Relaxed surfaces of CsTi3O6 (C2/m)

Miller indices refer to the conventional cell with roughly a = 4.9 Å, b = 17.1 Å, c = 7.1 Å, beta = 95.1°. A slab's termination, or an adsorbate's site, needn't be the most stable one. Unless it was free, the lattice is the bulk crystal's, which may come from another functional.

A (010) slab (4 Cs, 24 O and 12 Ti atoms, net moment 4 μB), relaxed in r2SCAN:
40
Lattice="4.8676 0 0 -0.6256 7.0937 0 0 0 33.4557" pbc="T T F"
Cs 1.188 4.745 8.524
O 0.6 2.418 10.312
O 3.624 4.75 10.309
O 1.78 7.082 10.309
Ti 1.498 1.201 11.371
Ti 2.743 5.957 11.45
Ti 4.511 3.547 11.46
O 0.005 0.038 11.966
O 2.997 2.367 11.972
O 1.194 4.751 11.968
O 2.429 0.023 12.955
O 0.576 2.378 12.958
O 3.625 4.758 12.961
Ti 3.925 1.204 13.507
Ti 2.092 3.563 13.476
Ti 0.301 5.937 13.493
O 4.855 0.02 14.609
O 3.043 2.41 14.623
O 1.168 4.729 14.623
Cs 0.844 1.983 16.745
Cs 3.398 5.111 16.711
O 3.074 2.364 18.833
O 1.199 4.684 18.832
O -0.613 7.074 18.847
Ti 0.317 5.89 19.949
Ti 3.941 1.156 19.962
Ti 2.15 3.53 19.98
O 0.617 2.336 20.495
O 3.665 4.716 20.497
O 1.812 7.071 20.5
O 3.047 2.342 21.487
O 1.245 4.726 21.483
O 4.237 7.056 21.49
Ti 1.499 1.137 22.006
Ti -0.269 3.547 21.996
Ti 2.744 5.892 22.084
O 2.462 0.011 23.147
O 0.618 2.344 23.147
O 3.642 4.676 23.144
Cs 3.054 2.348 24.931

A (15-2) slab (10 Cs, 60 O and 30 Ti atoms, net moment 2 μB), relaxed in r2SCAN:
100
Lattice="11.5141 0 0 -1.9498 11.3799 0 0 0 26.0569" pbc="T T F"
Cs -0.592 3.478 8.173
O 6.124 3.003 8.287
O 5.493 6.772 8.265
O 4.849 10.599 8.281
O 7.314 9.025 8.391
O 8.616 1.568 8.503
O 8.022 5.191 8.49
O 4.093 4.602 8.646
O 3.464 8.393 8.621
O 4.753 0.815 8.678
Ti 6.976 1.199 8.677
Ti 6.354 4.993 8.671
Cs 9.856 7.61 8.66
Ti 5.678 8.753 8.655
Ti 4.193 2.678 8.806
Ti 3.536 6.454 8.77
Ti 2.912 10.248 8.797
O 2.327 2.386 8.888
O 1.67 6.131 8.867
O 1.06 9.908 8.89
Cs 7.921 11.039 10.448
O 6.737 1.119 10.531
O 6.062 4.94 10.511
O 5.423 8.762 10.51
Ti 2.017 2.284 10.7
Ti 1.375 6.091 10.687
O 3.557 6.465 10.714
Ti 0.722 9.896 10.687
O 2.919 10.265 10.747
Ti 4.916 0.844 10.814
O 4.211 2.667 10.752
Ti 4.249 4.624 10.788
Ti 3.602 8.427 10.762
O 2.783 0.473 11.019
O 2.133 4.27 11.015
O -0.402 5.77 11.039
O 1.486 8.067 11.013
O 0.233 2.036 11.056
O -1.043 9.564 11.063
Cs 8.572 3.455 11.211
Cs 6.641 6.958 12.698
O 4.742 0.8 12.781
O 2.252 2.336 12.788
O 4.086 4.65 12.779
O 1.586 6.145 12.788
O 3.467 8.37 12.772
O 0.954 9.923 12.787
Ti -0.57 5.789 12.924
Ti -1.241 9.54 12.948
Ti 0.083 1.971 12.958
Ti 3.011 0.498 13.133
Ti 2.358 4.316 13.099
Ti 1.732 8.128 13.109
O 0.855 0.143 13.269
O 9.869 1.638 13.278
O 0.189 3.951 13.269
O 9.213 5.487 13.276
O -0.462 7.744 13.27
O 8.538 9.297 13.285
Cs 5.365 10.709 13.359
Cs 5.383 2.832 14.846
O 2.843 0.517 15.018
O 0.308 2.018 15.042
O 2.208 4.251 15.001
O -0.342 5.814 15.038
O 1.535 8.103 14.994
O -0.995 9.6 15.044
Ti 9.039 5.444 15.243
Ti 9.706 1.663 15.269
O 9.744 3.621 15.305
O 9.086 7.402 15.31
Ti 8.403 9.24 15.294
O 8.448 11.203 15.343
Ti 1.066 0.197 15.37
Ti 0.424 4.003 15.357
Ti -0.231 7.772 15.37
O 7.893 1.347 15.546
O 7.218 5.169 15.525
O 6.583 8.905 15.547
Cs 4.084 6.629 15.609
O 0.771 0.156 17.19
O 0.114 3.901 17.168
O -0.569 7.76 17.167
Ti 9.762 3.61 17.251
Ti 9.094 7.419 17.26
Ti 8.469 11.214 17.286
Ti 7.601 1.295 17.386
O 9.862 1.686 17.411
Ti 6.979 5.089 17.38
O 9.202 5.473 17.379
Ti 6.327 8.914 17.402
O 8.541 9.275 17.436
Cs 2.15 10.057 17.397
O 5.933 1.096 17.567
O 5.339 4.72 17.554
O 4.691 8.642 17.666
O 7.831 3.285 17.77
O 7.156 7.068 17.776
O 6.513 10.895 17.792
Cs 3.033 2.809 17.883

A (131) slab (8 Cs, 48 O and 24 Ti atoms, net moment 8 μB), relaxed in r2SCAN:
80
Lattice="8.9719 0 0 4.4704 10.3063 0 0 0 28.1014" pbc="T T F"
O 1.534 1.514 8.335
O 7.462 1.509 8.344
O 4.416 1.493 8.368
O 4.452 9.385 8.983
O 10.428 9.405 8.951
Ti 2.959 2.614 9.131
Ti 5.929 2.759 9.1
Ti 8.942 2.754 9.083
Cs 11.378 6.622 9.126
O 7.422 9.433 9.062
Cs 6.359 6.657 9.17
O 4.371 3.88 9.276
O 7.431 3.884 9.371
Ti 4.494 0.027 9.532
Ti 1.422 0.067 9.532
Ti 7.448 0.099 9.498
O 10.487 3.806 9.477
O 5.972 1.278 10.47
O 8.955 1.294 10.472
O 2.977 1.459 10.558
O 8.93 9.711 11.448
O 11.932 9.681 11.443
O 5.965 9.708 11.456
O 4.456 7.231 11.959
O 7.447 7.23 11.98
O 10.449 7.198 12.006
Ti 5.974 0.619 12.326
Ti 8.959 0.588 12.327
Cs 8.464 4.353 12.299
Ti 2.967 0.61 12.383
Cs 3.456 4.309 12.356
Ti 8.948 8.13 12.643
Ti 5.948 8.112 12.659
Ti 11.934 8.134 12.66
O 1.444 1.538 12.994
O 4.507 1.517 13.01
O 7.469 1.506 13.014
O 4.461 9.346 13.573
O 7.455 9.33 13.59
O 10.439 9.346 13.565
O 5.956 7.443 14.512
O 8.95 7.427 14.528
O 11.944 7.428 14.536
O 4.433 4.95 15.091
O 7.497 4.929 15.108
O 10.444 4.961 15.087
Ti 10.449 8.64 15.442
Ti 7.463 8.662 15.443
Ti 4.463 8.643 15.458
Cs 5.485 2.158 15.745
Ti 5.973 5.857 15.719
Cs 9.448 2.114 15.802
Ti 2.967 5.848 15.776
Ti 8.954 5.879 15.775
O 5.964 9.544 16.122
O 8.956 9.543 16.142
O 11.934 9.575 16.095
O 7.446 7.065 16.646
O 4.481 7.062 16.654
O 10.451 7.092 16.658
O 5.964 5.008 17.543
O 2.969 5.189 17.632
O 8.958 5.173 17.63
O 7.426 2.661 18.624
Ti 4.446 6.44 18.569
Ti 7.519 6.4 18.57
Ti 10.465 6.368 18.603
O 1.51 2.583 18.73
O 4.57 2.587 18.825
Cs 7.052 10.116 18.931
Ti 3.012 3.708 19.002
Ti 8.971 3.713 19.018
Ti 5.982 3.853 18.97
O 5.989 7.34 19.039
Cs 11.005 10.151 18.975
O 8.959 7.388 19.119
O 11.955 7.368 19.15
O 4.524 4.974 19.733
O 7.407 4.953 19.767
O 10.451 4.958 19.758

A (111) slab (6 Cs, 36 O and 18 Ti atoms, net moment 6 μB), relaxed in r2SCAN:
60
Lattice="8.8779 0 0 -1.5059 8.8446 0 0 0 27.5596" pbc="T T F"
Cs 0.93 0.131 8.273
O 4.525 0.703 9.08
O 4.035 3.719 9.066
O 3.509 6.727 9.072
O 7.054 1.124 9.206
O 6.03 7.17 9.213
Ti 5.708 2.491 9.343
Ti 5.211 5.433 9.333
O 6.572 4.151 9.428
Ti 4.597 8.366 9.437
O 2.284 1.877 10.447
O 1.766 4.856 10.512
Ti 3.129 3.565 10.649
O 1.322 7.816 10.555
Ti 3.627 0.651 10.733
Ti 2.612 6.466 10.688
O 4.821 2.319 11.142
O 4.313 5.305 11.132
O 4 8.266 11.165
Cs 8.44 2.536 11.749
Cs -1.085 6.372 11.746
O 3.7 0.603 12.736
O 3.161 3.567 12.69
O 2.684 6.549 12.726
Ti 4.866 2.35 13.132
Ti 4.337 5.286 13.11
Ti 3.895 8.236 13.174
O 6.188 1.093 13.434
O 5.687 4.009 13.357
O 5.198 6.901 13.461
O 1.356 1.703 14.126
O 0.84 4.74 14.099
O 0.35 7.631 14.203
Ti 2.677 0.446 14.427
Ti 2.142 3.405 14.385
Ti 1.701 6.354 14.45
O 3.843 2.193 14.823
O 3.353 5.091 14.834
O 2.877 8.074 14.869
Cs 7.981 0.26 15.811
Cs 7.123 5.269 15.814
O 2.722 0.477 16.418
O 2.038 3.374 16.395
O 1.725 6.335 16.428
Ti 3.916 2.145 16.827
Ti 3.426 5.175 16.872
Ti 2.909 8.076 16.911
O 4.716 3.824 17.004
O 4.272 6.784 17.048
O 5.26 0.919 17.112
Ti 1.44 3.275 18.123
O -0.534 7.489 18.131
Ti 1.835 0.305 18.217
Ti 0.827 6.208 18.227
O 0.008 4.471 18.346
O 0.49 1.672 18.354
O 3.018 2.093 18.48
O 2.529 4.914 18.487
O 2.003 7.922 18.493
Cs 6.614 2.665 19.286

A (13-2) slab (8 Cs, 48 O and 24 Ti atoms, net moment 8 μB), relaxed in r2SCAN:
80
Lattice="11.2341 0 0 -5.3135 9.9121 0 0 0 26.629" pbc="T T F"
O 6.704 4.971 8.312
O 4.728 1.618 8.406
O -2.534 8.303 8.416
Ti 3.321 0.262 8.536
Ti 5.332 3.57 8.492
Ti 7.275 6.827 8.481
Cs 9.865 0.637 9.104
O 1.795 1.167 9.077
O 3.788 4.381 9.084
O 5.844 7.814 9.086
Cs 0.646 4.189 9.581
O 7.007 0.457 9.946
O 8.884 3.553 9.873
O -0.393 6.91 9.88
Ti 5.545 1.213 10.291
O 5.984 3.152 10.319
Ti 7.522 4.469 10.25
O -3.25 6.451 10.281
Ti -1.767 7.766 10.294
O -1.251 9.735 10.276
Ti 2.212 0.928 10.917
Ti 4.189 4.256 10.903
Ti 6.127 7.534 10.92
O 3.537 2.37 11.131
O 5.497 5.7 11.112
O -3.734 8.983 11.132
Cs 1.727 7.898 11.614
O 0.75 1.772 11.738
O 2.755 5.071 11.746
O 4.748 8.438 11.74
O 5.607 1.084 12.291
O 7.594 4.449 12.256
O -1.627 7.776 12.291
Cs 8.566 1.654 12.604
O 2.834 0.56 12.899
O 4.83 3.852 12.878
O 6.804 7.163 12.864
Ti 4.255 1.968 13.028
Ti -3.042 8.57 13.015
Ti 6.228 5.248 13.05
Ti 1.029 1.657 13.579
Ti 3.002 4.937 13.601
Ti 4.986 8.247 13.614
O 4.423 6.345 13.73
O 2.428 3.053 13.751
O -4.86 9.655 13.765
Cs -1.309 5.251 14.025
O 1.651 5.821 14.338
O 3.57 9.042 14.338
O -0.337 2.456 14.373
O 4.502 1.834 14.883
O 6.507 5.133 14.891
O -2.805 8.379 14.889
Cs 0.217 8.919 15.015
O 1.76 1.205 15.517
O 3.721 4.535 15.498
O 5.677 7.834 15.497
Ti 3.068 2.649 15.726
Ti 5.045 5.977 15.712
Ti -4.184 9.283 15.709
O 10.507 0.455 16.348
O 1.274 3.753 16.31
Ti 1.712 5.692 16.338
Ti 3.711 9.051 16.335
Ti -0.265 2.436 16.379
O 3.195 7.082 16.353
O 0.251 6.448 16.683
O 2.336 9.907 16.749
O -1.627 3.353 16.756
Cs 6.611 2.716 17.048
O 3.469 2.524 17.545
Cs -2.608 6.268 17.525
O -3.9 9.003 17.543
O 5.462 5.738 17.552
Ti -0.018 0.078 18.148
Ti 1.925 3.336 18.137
Ti 3.937 6.644 18.093
O 2.529 5.287 18.223
O 4.477 8.514 18.213
O 0.554 1.934 18.317

A (13-1) slab (8 Cs, 48 O and 24 Ti atoms, net moment 4 μB), relaxed in r2SCAN with the first 32 atoms held:
80
Lattice="8.2652 0 0 -3.7473 10.5907 0 0 0 30.1132" pbc="T T F"
Ti 3.985 5.479 12.49
Cs 0.886 1.409 12.577
O -1.378 9.3 12.694
O 3.398 3.763 12.931
Cs 4.881 1.063 13.048
Ti -1.965 7.583 13.135
O 5.767 5.514 13.361
O -0.169 6.72 13.385
Ti -0.716 4.672 13.589
O 2.149 8.484 13.805
O 7.016 2.945 14.067
Ti 1.634 6.731 14.254
O 1.08 4.693 14.488
O 3.438 5.898 14.504
Ti 2.884 3.86 14.738
O -2.498 7.646 14.926
O 2.369 2.107 15.188
Ti 5.234 5.918 15.403
O 4.687 3.871 15.608
O -1.249 5.076 15.631
Ti 6.483 3.007 15.858
Cs -0.363 9.528 15.944
O 1.12 6.828 16.061
O 5.896 1.291 16.299
Cs 3.632 9.182 16.416
Ti 0.533 5.111 16.503
O 0 3.042 16.729
O 2.329 4.248 16.752
Ti 1.782 2.201 16.957
O 4.647 6.012 17.173
O 1.249 0.473 17.435
Ti 4.133 4.259 17.622
O 4.057 1.835 8.084
O -0.18 9.152 8.76
Ti 4.225 0.354 8.918
O 2.203 10.185 8.949
Cs 6.399 3.643 9.152
Ti 1.361 8.174 9.415
Cs 2.205 3.497 9.616
O 0.856 6.409 9.577
O -0.14 1.321 9.732
O 3.206 7.959 9.834
Ti 3.863 10.295 9.887
O -2.777 9.219 10.025
Ti 4.876 7.381 10.533
O 3.434 0.492 10.585
O 4.497 5.53 10.703
Ti -0.973 9.269 10.759
O -1.439 7.181 11.066
O 0.835 8.468 11.231
Ti 0.292 6.345 11.381
O 3.263 10.123 11.621
O -0.184 4.617 11.766
Ti 2.71 8.359 11.928
O 2.158 6.343 12.19
O 4.487 7.569 12.44
O 3.601 2.175 17.675
O 5.954 3.42 17.916
Ti 5.39 1.407 18.198
O 0.044 5.118 18.335
O 1.142 10.224 18.425
Ti -0.46 3.418 18.746
O 7.288 1.301 18.866
O 1.265 2.552 19.052
Ti 0.816 0.44 19.271
O 3.597 4.196 19.398
O 4.62 9.322 19.414
Ti 3.207 2.364 19.568
O 2.592 0.485 20.017
Cs -2.29 6.549 19.996
Ti 0.471 9.99 20.127
O 4.869 1.803 20.254
O 0.006 8.383 20.312
O -1.042 3.342 20.525
Ti 6.701 1.581 20.672
Cs 1.74 6.108 20.889
Ti 3.823 9.413 21.104
O 2.11 10.172 21.125
O 0.026 0.593 21.251
O 4.062 7.951 21.92

A (111) slab (6 Cs, 36 O and 18 Ti atoms, net moment 6 μB), relaxed in r2SCAN:
60
Lattice="8.8779 0 0 -1.5059 8.8446 0 0 0 26.7762" pbc="T T F"
O 2.742 5.088 8.007
O 3.155 2.053 8.106
O 2.203 7.917 8.106
Ti 4.446 0.765 8.531
Ti 3.93 3.704 8.517
Ti 3.469 6.678 8.625
O 5.625 2.494 8.876
O 5.129 5.477 8.896
O 4.626 8.316 8.883
Cs 0.076 4.229 9.134
Cs -0.541 8.824 9.513
O 4.496 0.762 10.509
O 3.991 3.736 10.508
O 3.355 6.63 10.462
Ti 5.701 2.489 10.715
Ti 5.226 5.41 10.744
Ti 4.71 8.425 10.763
O 7.077 1.2 10.987
O 6.562 4.16 11.06
O 5.978 7.094 11.089
O 2.23 1.899 11.936
O 1.685 4.802 11.988
O 1.19 7.822 11.974
Ti 3.046 3.556 12.237
Ti 3.538 0.604 12.259
Ti 2.5 6.484 12.258
O 4.779 2.329 12.542
O 3.742 8.207 12.544
O 4.236 5.295 12.558
Cs -0.418 2.499 13.368
Cs 7.79 6.346 13.408
O 3.63 0.637 14.232
O 3.136 3.55 14.218
O 2.594 6.516 14.234
Ti 4.872 2.36 14.518
Ti 4.326 5.289 14.539
Ti 3.834 8.24 14.517
O 6.182 1.022 14.802
O 5.687 4.042 14.788
O 5.142 6.945 14.84
O 1.394 1.751 15.688
O 0.81 4.685 15.716
O 0.295 7.645 15.79
Ti 2.662 0.42 16.013
Ti 2.146 3.435 16.032
Ti 1.671 6.355 16.061
O 4.017 2.215 16.315
O 3.381 5.108 16.269
O 2.876 8.083 16.267
Cs 7.914 0.021 17.264
Cs 7.296 4.616 17.642
O 2.746 0.529 17.893
O 2.243 3.367 17.88
O 1.747 6.351 17.9
Ti 3.903 2.167 18.151
Ti 2.926 8.08 18.245
Ti 3.442 5.141 18.259
O 5.169 0.928 18.67
O 4.217 6.791 18.67
O 4.63 3.757 18.769

A (13-1) slab (8 Cs, 48 O and 24 Ti atoms, net moment 3.9 μB), relaxed in r2SCAN:
80
Lattice="8.2652 0 0 -3.7473 10.5907 0 0 0 29.8677" pbc="T T F"
O 4.75 9.849 8.258
O 4.15 1.913 8.563
Ti -2.218 8.764 8.78
O 5.636 7.015 8.997
O -0.348 9.211 8.956
Ti 4.198 0.402 9.335
Cs 6.438 3.854 9.291
O 2.103 10.112 9.427
Ti 1.367 8.219 9.866
O 0.785 6.444 10.033
Ti 3.946 10.361 9.993
O -0.202 1.41 10.111
Cs 2.191 3.511 10.069
O 3.234 7.799 10.371
O -2.715 9.194 10.558
Ti 4.926 7.058 10.765
O 3.411 0.525 10.982
O 4.498 5.329 11.186
Ti -0.807 9.222 11.232
O -1.428 7.167 11.584
Ti 0.331 6.307 11.838
O 0.915 8.475 11.783
O 3.339 10.064 11.909
O -0.178 4.593 12.254
Ti 2.808 8.415 12.285
O 2.164 6.261 12.641
O 4.537 7.499 12.721
Cs 0.884 1.354 13.043
Ti 3.947 5.396 13.003
O -1.395 9.316 13.218
O 3.369 3.718 13.444
Cs 4.941 1.001 13.505
Ti -1.923 7.655 13.517
O 5.751 5.447 13.828
O -0.165 6.745 13.813
Ti -0.746 4.646 14.063
O 2.237 8.454 14.194
O 7.017 2.95 14.533
Ti 1.698 6.797 14.598
O 1.07 4.68 14.92
O 3.448 5.911 14.948
Ti 2.82 3.794 15.269
O -2.499 7.641 15.335
O 2.281 2.137 15.674
Ti 5.264 5.944 15.804
O -1.233 5.144 16.04
O 4.683 3.846 16.055
Ti 6.441 2.935 16.35
O 1.149 6.873 16.423
Cs -0.423 9.59 16.362
O 5.913 1.275 16.649
Cs 3.634 9.237 16.825
Ti 0.571 5.195 16.864
O -0.019 3.092 17.147
O 2.354 4.329 17.227
Ti 1.71 2.176 17.582
O 4.696 5.997 17.614
O 1.179 0.526 17.959
Ti 4.187 4.284 18.03
O 3.603 2.116 18.085
O 5.946 3.424 18.284
Ti 5.325 1.368 18.636
O 0.02 5.262 18.681
O 1.107 10.066 18.886
Ti -0.408 3.532 19.103
O 7.233 1.396 19.309
O 1.284 2.792 19.496
O 3.733 4.146 19.834
Cs 2.327 7.08 19.798
O 4.719 9.181 19.757
Ti 0.572 0.23 19.875
Ti 3.151 2.372 20.002
O 2.415 0.479 20.441
Ti 0.32 10.189 20.533
Cs -1.92 6.736 20.576
O 4.866 1.38 20.912
O -1.118 3.576 20.87
Ti 6.736 1.826 21.087
O 0.368 8.678 21.304
O -0.232 0.742 21.609
